Relaxed surfaces of BeCO3 (P4122)

Miller indices refer to the conventional cell with roughly a = 4.3 Å, c = 10.9 Å. A slab's termination, or an adsorbate's site, needn't be the most stable one. Unless it was free, the lattice is the bulk crystal's, which may come from another functional.

A (114) slab (36 Be, 36 C and 108 O atoms), relaxed in r2SCAN+rVV10 with the first 62 atoms held:
180
Lattice="6.0659 0 0 0 16.3065 0 0 0 31.6055" pbc="T T F"
O 1.443 6.697 12.736
O 4.476 7.428 12.79
O 5.8 0.75 12.941
O 4.803 3.217 12.91
O 3.299 4.826 12.941
O 4.295 11.261 13.008
O 4.623 15.204 13.129
Be 0 2.334 13.348
C 4.866 0.055 13.564
C 4.232 4.132 13.564
Be 2.393 5.934 13.776
Be 3.673 14.088 13.776
C 4.232 7.737 13.988
C 4.866 11.813 13.988
Be 0 9.535 14.204
O 4.623 12.972 14.423
O 4.295 0.607 14.544
O 3.299 7.042 14.612
O 4.803 8.652 14.642
O 5.8 11.119 14.612
O 4.476 4.441 14.762
O 1.443 5.172 14.816
O 1.77 0.961 14.937
O 0.266 2.57 14.967
O 1.263 9.005 15.035
O 2.767 14.8 14.967
O 1.59 12.947 15.156
Be 3.033 0.078 15.375
C 1.2 1.875 15.591
C 1.833 14.105 15.591
Be 5.426 3.678 15.803
Be 0.64 11.831 15.803
C 1.2 5.48 16.015
C 1.833 9.557 16.015
Be 3.033 7.278 16.23
O 1.59 10.715 16.45
O 0.266 4.786 16.638
O 2.767 8.863 16.638
O 1.263 14.658 16.57
O 1.77 6.395 16.668
O 1.443 2.184 16.789
O 4.476 2.915 16.843
O 3.299 0.314 16.994
O 5.8 12.543 16.994
O 4.803 15.011 16.964
O 4.295 6.748 17.062
O 4.623 10.691 17.182
Be 0 14.128 17.402
C 4.866 11.849 17.618
C 4.232 15.925 17.618
Be 2.393 1.421 17.829
Be 3.673 9.575 17.829
C 4.232 3.224 18.041
C 4.866 7.301 18.041
Be 0 5.022 18.257
O 4.623 8.459 18.476
O 4.295 12.401 18.597
O 3.299 2.529 18.665
O 4.803 4.139 18.695
O 5.8 6.606 18.665
O 4.476 16.234 18.816
O 1.443 0.659 18.87
O 1.395 1.75 6.834
O 1.743 9.764 6.813
O 0.304 11.49 6.82
O 2.873 7.327 6.884
O 1.843 5.399 7.334
C 1.154 10.736 7.36
C 2.016 6.64 7.508
Be 2.499 8.687 7.612
O 2.39 13.528 7.691
C 1.772 2.161 7.893
Be 0.9 4.527 8.168
C 1.548 14.213 8.219
Be 0.023 12.188 8.255
O 1.324 7.337 8.39
O 1.59 15.489 8.448
O 2.811 1.541 8.569
O 1.308 3.159 8.587
O 1.333 11.034 8.646
Be 2.852 16.299 8.564
O 0.367 13.671 8.679
O 5.79 5.307 8.893
O 4.865 7.793 8.858
O 3.232 9.268 8.93
O 4.746 11.688 8.945
O 4.522 3.503 9.011
O 4.132 15.696 9.198
Be 0.044 6.901 9.274
C 4.818 4.617 9.499
C 4.236 8.649 9.531
Be 3.686 2.309 9.692
Be 2.35 10.434 9.731
C 4.869 0.028 10.009
C 4.266 12.18 10.001
Be 6.002 14.041 10.205
O 4.741 1.245 10.311
O 4.286 5.157 10.505
O 3.231 11.56 10.552
O 4.701 13.195 10.606
O 5.821 15.645 10.597
O 4.478 8.97 10.724
O 1.431 9.675 10.793
O 2.805 3.001 10.938
O 1.765 5.469 10.884
O 0.287 7.105 10.904
O 1.142 13.471 11.123
O 1.674 1.121 11.161
Be 3.033 4.585 11.334
C 1.202 6.395 11.536
C 1.872 2.302 11.555
Be 0.672 0.036 11.779
Be 5.43 8.197 11.756
C 1.196 9.981 11.991
C 1.789 14.045 12.037
Be 3.011 11.786 12.189
O 1.6 15.225 12.439
O 1.255 2.867 12.501
O 0.258 9.289 12.606
O 2.748 13.357 12.625
O 1.774 10.885 12.65
O 2.748 10.305 18.98
O 1.774 12.778 18.955
O 0.258 14.373 19
O 1.255 4.489 19.104
O 1.6 8.437 19.166
Be 3.011 11.876 19.416
C 1.789 9.618 19.569
C 1.196 13.682 19.614
Be 0.672 7.32 19.827
Be 5.43 15.465 19.849
C 1.202 0.961 20.07
C 1.872 5.053 20.05
Be 3.033 2.771 20.271
O 1.674 6.235 20.445
O 1.142 10.191 20.482
O 0.287 0.251 20.701
O 1.765 1.887 20.722
O 2.805 4.355 20.667
O 1.431 13.987 20.812
O 4.478 14.692 20.881
O 5.821 8.018 21.008
O 4.701 10.467 20.999
O 4.286 2.199 21.101
O 3.231 12.102 21.054
O 4.741 6.111 21.295
Be 6.002 9.621 21.4
C 4.869 7.328 21.596
C 4.266 11.483 21.605
Be 3.686 5.047 21.914
Be 2.35 13.228 21.875
C 4.818 2.739 22.106
C 4.236 15.013 22.074
Be 0.044 0.455 22.331
O 4.132 7.966 22.407
O 4.522 3.852 22.595
O 5.79 2.049 22.712
O 4.746 11.974 22.66
O 3.232 14.394 22.675
O 4.865 15.87 22.747
O 0.367 9.992 22.927
O 1.308 4.196 23.019
O 2.811 5.815 23.037
Be 2.852 7.364 23.041
O 1.333 12.628 22.959
O 1.324 0.019 23.215
O 1.59 8.173 23.157
Be 0.9 2.829 23.438
C 1.548 9.449 23.386
Be 0.023 11.474 23.351
C 1.772 5.195 23.713
O 2.39 10.134 23.914
Be 2.499 14.975 23.993
C 2.016 0.716 24.097
C 1.154 12.926 24.245
O 1.843 1.956 24.271
O 2.873 0.029 24.722
O 1.395 5.606 24.772
O 0.304 12.172 24.786
O 1.743 13.898 24.792
